Relaxed surfaces of C13O9H9K9 (P-1)

Miller indices refer to the conventional cell with roughly a = 44.0 Å, b = 5.5 Å, c = 4.2 Å, alpha = 103.8°, beta = 90.4°, gamma = 91.9°. A slab's termination, or an adsorbate's site, needn't be the most stable one. Unless it was free, the lattice is the bulk crystal's, which may come from another functional.

A (100) slab (26 C, 18 H, 18 K and 18 O atoms), relaxed in r2SCAN+rVV10 with the first 67 atoms held:
80
Lattice="4.2399 0 0 -1.3423 5.3656 0 0 0 58.4663" pbc="T T F"
C 2.198 1.583 10.796
C 3.615 1.571 10.783
C 0.08 2.502 11.603
C 1.489 2.515 11.595
C -0.63 3.452 12.38
C 2.194 3.461 12.378
C 0.072 4.408 13.149
C 1.487 4.41 13.15
C 3.534 0.001 13.924
C -0.637 5.365 13.92
C 1.411 0.955 14.693
C 2.825 0.957 14.694
C 0.704 1.904 15.466
C 3.528 1.914 15.463
C 1.409 2.851 16.248
C 2.818 2.864 16.241
C 0.7 3.783 17.048
C -0.718 3.795 17.06
C 1.395 4.704 17.869
C 2.815 4.656 17.939
C 2.013 0.198 18.702
C 0.654 0.045 18.928
H 2.567 0.84 19.365
K 0.371 2.981 20.038
O 0.153 0.475 20.063
H 2.622 4.16 21.231
O 2.412 3.378 21.762
K 2.383 0.738 21.935
H 2.964 4.942 23.171
O 0.345 0.352 23.682
K 0.342 3.001 23.764
H 2.668 4.136 25.067
O 2.369 3.344 25.538
K 2.381 0.712 25.659
H 2.949 4.925 26.958
O 0.356 0.344 27.435
K 0.342 2.984 27.536
H 2.675 4.13 28.855
O 2.363 3.34 29.319
K 2.383 0.706 29.415
H 2.942 4.925 30.75
O 0.364 0.355 31.199
K 0.341 2.99 31.308
H 2.693 4.135 32.702
O 2.348 3.331 33.115
K 2.397 0.706 33.157
H 2.924 4.934 34.682
O 0.395 0.415 34.967
K 0.307 2.992 35.072
K 2.446 0.488 36.845
O 2.358 3.065 36.951
H 2.726 3.911 37.236
O 0.404 0.149 38.803
K 0.356 2.774 38.76
H 2.957 4.711 39.215
K 2.412 0.49 40.61
O 2.389 3.125 40.719
H 2.708 3.92 41.168
K 0.37 2.774 42.503
O 0.389 0.14 42.598
H 2.975 4.715 43.063
K 2.41 0.496 44.382
O 2.397 3.135 44.482
H 2.701 3.921 44.96
K 0.372 2.768 46.259
O 0.383 0.136 46.379
H 2.982 4.71 46.851
K 0.593 2.754 8.055
O 2.756 4.363 8.13
H 0.307 5.03 8.095
C 2.22 0.097 8.895
C 2.249 5.245 8.943
C 0.079 0.691 9.909
C 1.5 0.752 9.892
K 2.407 0.474 48.189
O 2.385 3.128 48.303
H 2.672 3.927 48.778
K 0.314 2.773 49.904
O 0.482 0.033 49.97
H 2.883 5.268 50.785

A (100) slab with H2O added as an adsorbate (52 C, 38 H, 36 K and 37 O atoms), relaxed in r2SCAN+rVV10 with the first 148 atoms held:
163
Lattice="2.8976 5.3656 0 -5.5823 5.3656 0 0 0 58.4663" pbc="T T F"
K 0.593 2.754 6.805
H -3.933 5.03 6.845
H 0.307 5.03 6.845
K -0.749 8.119 6.805
O -1.484 4.363 6.88
O -2.826 9.728 6.88
C -3.363 5.462 7.645
C 0.877 5.462 7.645
C -1.991 5.245 7.693
C 2.249 5.245 7.693
C -4.083 6.117 8.642
C 0.157 6.117 8.642
C 0.079 0.691 8.659
C -1.263 6.057 8.659
C -0.625 1.571 9.533
C -3.384 6.948 9.546
C -1.967 6.937 9.533
C 0.856 6.948 9.546
C -4.094 7.881 10.345
C 0.146 7.881 10.345
C 0.08 2.502 10.353
C -1.263 7.867 10.353
C -2.046 3.461 11.128
C -0.63 3.452 11.13
C -3.388 8.827 11.128
C -1.973 8.817 11.13
C -4.168 4.408 11.899
C -2.753 4.41 11.9
C 0.072 4.408 11.899
C 1.487 4.41 11.9
C -4.877 5.365 12.67
C -2.048 5.366 12.674
C -0.637 5.365 12.67
C 2.192 5.366 12.674
C -4.172 6.321 13.443
C -2.757 6.323 13.444
C 0.068 6.321 13.443
C 1.483 6.323 13.444
C -0.712 1.914 14.213
C 0.704 1.904 14.216
C -2.054 7.28 14.213
C -0.639 7.27 14.216
C -2.831 2.851 14.998
C -1.422 2.864 14.991
C 1.409 2.851 14.998
C -2.764 8.23 14.991
C -3.54 3.783 15.798
C -0.718 3.795 15.81
C 0.7 3.783 15.798
C -2.06 9.16 15.81
C -2.845 4.704 16.619
C 1.395 4.704 16.619
C -1.425 4.656 16.689
C -2.767 10.022 16.689
C -3.57 5.564 17.452
C 0.67 5.564 17.452
C -4.929 5.411 17.678
C -0.689 5.411 17.678
H -3.016 6.205 18.115
H 1.224 6.205 18.115
O 0.153 0.475 18.813
K 0.371 2.981 18.788
O -1.189 5.841 18.813
K -0.971 8.346 18.788
H -1.618 4.16 19.981
H -2.96 9.526 19.981
O -1.827 3.378 20.512
O -3.17 8.743 20.512
K -3.199 6.104 20.685
K 1.041 6.104 20.685
H -1.276 4.942 21.921
H -2.618 10.308 21.921
O -5.237 5.717 22.432
O -0.997 5.717 22.432
K 0.342 3.001 22.514
K -1 8.367 22.514
H -1.572 4.136 23.817
H -2.914 9.501 23.817
O -1.871 3.344 24.288
O -3.213 8.71 24.288
K -3.202 6.077 24.409
K 1.038 6.077 24.409
H -1.291 4.925 25.708
H -2.633 10.29 25.708
O -5.227 5.71 26.185
O -0.987 5.71 26.185
K 0.342 2.984 26.286
K -1 8.35 26.286
H -1.565 4.13 27.605
H -2.907 9.496 27.605
O -1.877 3.34 28.069
O -3.219 8.706 28.069
K -3.2 6.071 28.165
K 1.04 6.071 28.165
H -1.298 4.925 29.5
H -2.64 10.291 29.5
O -5.218 5.721 29.949
O -0.978 5.721 29.949
K 0.341 2.99 30.058
K -1.002 8.355 30.058
H -1.547 4.135 31.452
H -2.889 9.5 31.452
O -1.892 3.331 31.865
K -3.185 6.072 31.907
K 1.055 6.072 31.907
O -3.234 8.696 31.865
H -1.316 4.934 33.432
H -2.658 10.3 33.432
O -5.188 5.78 33.717
O -0.948 5.78 33.717
K 0.307 2.992 33.822
K -1.036 8.357 33.822
K -3.137 5.854 35.595
K 1.103 5.854 35.595
O -1.882 3.065 35.701
O -3.224 8.431 35.701
H -1.514 3.911 35.986
H -2.856 9.277 35.986
K 0.356 2.774 37.51
K -0.987 8.139 37.51
O -5.178 5.515 37.553
O -0.938 5.515 37.553
H -1.283 4.711 37.965
H -2.625 10.076 37.965
K -3.17 5.856 39.36
K 1.07 5.856 39.36
O -1.851 3.125 39.469
O -3.194 8.49 39.469
H -1.532 3.92 39.918
H -2.874 9.286 39.918
K 0.37 2.774 41.253
O -5.193 5.505 41.348
O -0.953 5.505 41.348
K -0.972 8.14 41.253
H -1.265 4.715 41.813
H -2.607 10.081 41.813
K -3.172 5.861 43.132
K 1.068 5.861 43.132
O -1.843 3.135 43.232
O -3.185 8.501 43.232
H -1.539 3.921 43.71
H -2.881 9.286 43.71
K 0.372 2.768 45.009
K -0.97 8.134 45.009
O -5.199 5.501 45.129
O -0.959 5.501 45.129
H -1.258 4.71 45.601
H -2.6 10.075 45.601
K -3.178 5.82 46.853
K 1.082 5.855 46.919
O -3.178 8.485 46.89
O -1.872 3.154 47.112
H -2.895 9.239 47.433
H -1.54 3.865 47.68
K 0.476 2.709 48.696
O -5.186 5.289 48.739
K -1.095 8.109 48.774
O -0.667 5.274 48.957
H 2.678 5.153 49.467
H -2.197 5.836 49.482
H -3.81 5.857 49.464
O -2.997 6.383 49.723
H -0.372 5.246 49.874

A (100) slab with H2O added as an adsorbate (52 C, 38 H, 36 K and 37 O atoms), relaxed in r2SCAN+rVV10 with the first 148 atoms held:
163
Lattice="2.8976 5.3656 0 -5.5823 5.3656 0 0 0 58.4663" pbc="T T F"
K 0.593 2.754 6.805
H -3.933 5.03 6.845
H 0.307 5.03 6.845
K -0.749 8.119 6.805
O -1.484 4.363 6.88
O -2.826 9.728 6.88
C -3.363 5.462 7.645
C 0.877 5.462 7.645
C -1.991 5.245 7.693
C 2.249 5.245 7.693
C -4.083 6.117 8.642
C 0.157 6.117 8.642
C 0.079 0.691 8.659
C -1.263 6.057 8.659
C -0.625 1.571 9.533
C -3.384 6.948 9.546
C -1.967 6.937 9.533
C 0.856 6.948 9.546
C -4.094 7.881 10.345
C 0.146 7.881 10.345
C 0.08 2.502 10.353
C -1.263 7.867 10.353
C -2.046 3.461 11.128
C -0.63 3.452 11.13
C -3.388 8.827 11.128
C -1.973 8.817 11.13
C -4.168 4.408 11.899
C -2.753 4.41 11.9
C 0.072 4.408 11.899
C 1.487 4.41 11.9
C -4.877 5.365 12.67
C -2.048 5.366 12.674
C -0.637 5.365 12.67
C 2.192 5.366 12.674
C -4.172 6.321 13.443
C -2.757 6.323 13.444
C 0.068 6.321 13.443
C 1.483 6.323 13.444
C -0.712 1.914 14.213
C 0.704 1.904 14.216
C -2.054 7.28 14.213
C -0.639 7.27 14.216
C -2.831 2.851 14.998
C -1.422 2.864 14.991
C 1.409 2.851 14.998
C -2.764 8.23 14.991
C -3.54 3.783 15.798
C -0.718 3.795 15.81
C 0.7 3.783 15.798
C -2.06 9.16 15.81
C -2.845 4.704 16.619
C 1.395 4.704 16.619
C -1.425 4.656 16.689
C -2.767 10.022 16.689
C -3.57 5.564 17.452
C 0.67 5.564 17.452
C -4.929 5.411 17.678
C -0.689 5.411 17.678
H -3.016 6.205 18.115
H 1.224 6.205 18.115
O 0.153 0.475 18.813
K 0.371 2.981 18.788
O -1.189 5.841 18.813
K -0.971 8.346 18.788
H -1.618 4.16 19.981
H -2.96 9.526 19.981
O -1.827 3.378 20.512
O -3.17 8.743 20.512
K -3.199 6.104 20.685
K 1.041 6.104 20.685
H -1.276 4.942 21.921
H -2.618 10.308 21.921
O -5.237 5.717 22.432
O -0.997 5.717 22.432
K 0.342 3.001 22.514
K -1 8.367 22.514
H -1.572 4.136 23.817
H -2.914 9.501 23.817
O -1.871 3.344 24.288
O -3.213 8.71 24.288
K -3.202 6.077 24.409
K 1.038 6.077 24.409
H -1.291 4.925 25.708
H -2.633 10.29 25.708
O -5.227 5.71 26.185
O -0.987 5.71 26.185
K 0.342 2.984 26.286
K -1 8.35 26.286
H -1.565 4.13 27.605
H -2.907 9.496 27.605
O -1.877 3.34 28.069
O -3.219 8.706 28.069
K -3.2 6.071 28.165
K 1.04 6.071 28.165
H -1.298 4.925 29.5
H -2.64 10.291 29.5
O -5.218 5.721 29.949
O -0.978 5.721 29.949
K 0.341 2.99 30.058
K -1.002 8.355 30.058
H -1.547 4.135 31.452
H -2.889 9.5 31.452
O -1.892 3.331 31.865
K -3.185 6.072 31.907
K 1.055 6.072 31.907
O -3.234 8.696 31.865
H -1.316 4.934 33.432
H -2.658 10.3 33.432
O -5.188 5.78 33.717
O -0.948 5.78 33.717
K 0.307 2.992 33.822
K -1.036 8.357 33.822
K -3.137 5.854 35.595
K 1.103 5.854 35.595
O -1.882 3.065 35.701
O -3.224 8.431 35.701
H -1.514 3.911 35.986
H -2.856 9.277 35.986
K 0.356 2.774 37.51
K -0.987 8.139 37.51
O -5.178 5.515 37.553
O -0.938 5.515 37.553
H -1.283 4.711 37.965
H -2.625 10.076 37.965
K -3.17 5.856 39.36
K 1.07 5.856 39.36
O -1.851 3.125 39.469
O -3.194 8.49 39.469
H -1.532 3.92 39.918
H -2.874 9.286 39.918
K 0.37 2.774 41.253
O -5.193 5.505 41.348
O -0.953 5.505 41.348
K -0.972 8.14 41.253
H -1.265 4.715 41.813
H -2.607 10.081 41.813
K -3.172 5.861 43.132
K 1.068 5.861 43.132
O -1.843 3.135 43.232
O -3.185 8.501 43.232
H -1.539 3.921 43.71
H -2.881 9.286 43.71
K 0.372 2.768 45.009
K -0.97 8.134 45.009
O -5.199 5.501 45.129
O -0.959 5.501 45.129
H -1.258 4.71 45.601
H -2.6 10.075 45.601
K -3.209 5.828 46.899
K 1.104 5.885 46.87
O -1.885 3.183 47.023
O -3.205 8.456 47.049
H -2.913 9.264 47.505
H -1.586 3.92 47.572
K 0.3 2.8 48.726
O -5.199 5.48 48.655
K -1.057 8.066 48.765
O -0.608 5.397 48.883
H 2.681 5.316 49.391
H -2.139 5.09 49.575
H -3.75 5.218 49.574
H -0.27 5.488 49.781
O -2.972 4.841 50.06

A (100) slab (52 C, 36 H, 36 K and 36 O atoms), relaxed in r2SCAN+rVV10 with the first 148 atoms held:
160
Lattice="2.8976 5.3656 0 -5.5823 5.3656 0 0 0 58.4663" pbc="T T F"
K 0.593 2.754 6.805
H -3.933 5.03 6.845
H 0.307 5.03 6.845
K -0.749 8.119 6.805
O -1.484 4.363 6.88
O -2.826 9.728 6.88
C -3.363 5.462 7.645
C 0.877 5.462 7.645
C -1.991 5.245 7.693
C 2.249 5.245 7.693
C -4.083 6.117 8.642
C 0.157 6.117 8.642
C 0.079 0.691 8.659
C -1.263 6.057 8.659
C -0.625 1.571 9.533
C -3.384 6.948 9.546
C -1.967 6.937 9.533
C 0.856 6.948 9.546
C -4.094 7.881 10.345
C 0.146 7.881 10.345
C 0.08 2.502 10.353
C -1.263 7.867 10.353
C -2.046 3.461 11.128
C -0.63 3.452 11.13
C -3.388 8.827 11.128
C -1.973 8.817 11.13
C -4.168 4.408 11.899
C -2.753 4.41 11.9
C 0.072 4.408 11.899
C 1.487 4.41 11.9
C -4.877 5.365 12.67
C -2.048 5.366 12.674
C -0.637 5.365 12.67
C 2.192 5.366 12.674
C -4.172 6.321 13.443
C -2.757 6.323 13.444
C 0.068 6.321 13.443
C 1.483 6.323 13.444
C -0.712 1.914 14.213
C 0.704 1.904 14.216
C -2.054 7.28 14.213
C -0.639 7.27 14.216
C -2.831 2.851 14.998
C -1.422 2.864 14.991
C 1.409 2.851 14.998
C -2.764 8.23 14.991
C -3.54 3.783 15.798
C -0.718 3.795 15.81
C 0.7 3.783 15.798
C -2.06 9.16 15.81
C -2.845 4.704 16.619
C 1.395 4.704 16.619
C -1.425 4.656 16.689
C -2.767 10.022 16.689
C -3.57 5.564 17.452
C 0.67 5.564 17.452
C -4.929 5.411 17.678
C -0.689 5.411 17.678
H -3.016 6.205 18.115
H 1.224 6.205 18.115
O 0.153 0.475 18.813
K 0.371 2.981 18.788
O -1.189 5.841 18.813
K -0.971 8.346 18.788
H -1.618 4.16 19.981
H -2.96 9.526 19.981
O -1.827 3.378 20.512
O -3.17 8.743 20.512
K -3.199 6.104 20.685
K 1.041 6.104 20.685
H -1.276 4.942 21.921
H -2.618 10.308 21.921
O -5.237 5.717 22.432
O -0.997 5.717 22.432
K 0.342 3.001 22.514
K -1 8.367 22.514
H -1.572 4.136 23.817
H -2.914 9.501 23.817
O -1.871 3.344 24.288
O -3.213 8.71 24.288
K -3.202 6.077 24.409
K 1.038 6.077 24.409
H -1.291 4.925 25.708
H -2.633 10.29 25.708
O -5.227 5.71 26.185
O -0.987 5.71 26.185
K 0.342 2.984 26.286
K -1 8.35 26.286
H -1.565 4.13 27.605
H -2.907 9.496 27.605
O -1.877 3.34 28.069
O -3.219 8.706 28.069
K -3.2 6.071 28.165
K 1.04 6.071 28.165
H -1.298 4.925 29.5
H -2.64 10.291 29.5
O -5.218 5.721 29.949
O -0.978 5.721 29.949
K 0.341 2.99 30.058
K -1.002 8.355 30.058
H -1.547 4.135 31.452
H -2.889 9.5 31.452
O -1.892 3.331 31.865
K -3.185 6.072 31.907
K 1.055 6.072 31.907
O -3.234 8.696 31.865
H -1.316 4.934 33.432
H -2.658 10.3 33.432
O -5.188 5.78 33.717
O -0.948 5.78 33.717
K 0.307 2.992 33.822
K -1.036 8.357 33.822
K -3.137 5.854 35.595
K 1.103 5.854 35.595
O -1.882 3.065 35.701
O -3.224 8.431 35.701
H -1.514 3.911 35.986
H -2.856 9.277 35.986
K 0.356 2.774 37.51
K -0.987 8.139 37.51
O -5.178 5.515 37.553
O -0.938 5.515 37.553
H -1.283 4.711 37.965
H -2.625 10.076 37.965
K -3.17 5.856 39.36
K 1.07 5.856 39.36
O -1.851 3.125 39.469
O -3.194 8.49 39.469
H -1.532 3.92 39.918
H -2.874 9.286 39.918
K 0.37 2.774 41.253
O -5.193 5.505 41.348
O -0.953 5.505 41.348
K -0.972 8.14 41.253
H -1.265 4.715 41.813
H -2.607 10.081 41.813
K -3.172 5.861 43.132
K 1.068 5.861 43.132
O -1.843 3.135 43.232
O -3.185 8.501 43.232
H -1.539 3.921 43.71
H -2.881 9.286 43.71
K 0.372 2.768 45.009
K -0.97 8.134 45.009
O -5.199 5.501 45.129
O -0.959 5.501 45.129
H -1.258 4.71 45.601
H -2.6 10.075 45.601
K -3.177 5.842 46.935
K 1.063 5.842 46.936
O -1.862 3.13 47.058
O -3.206 8.495 47.057
H -1.571 3.932 47.528
H -2.913 9.295 47.528
K 0.306 2.772 48.655
O -5.099 5.4 48.721
O -0.858 5.404 48.721
K -1.037 8.141 48.656
H -1.367 5.266 49.526
H -2.72 10.629 49.522
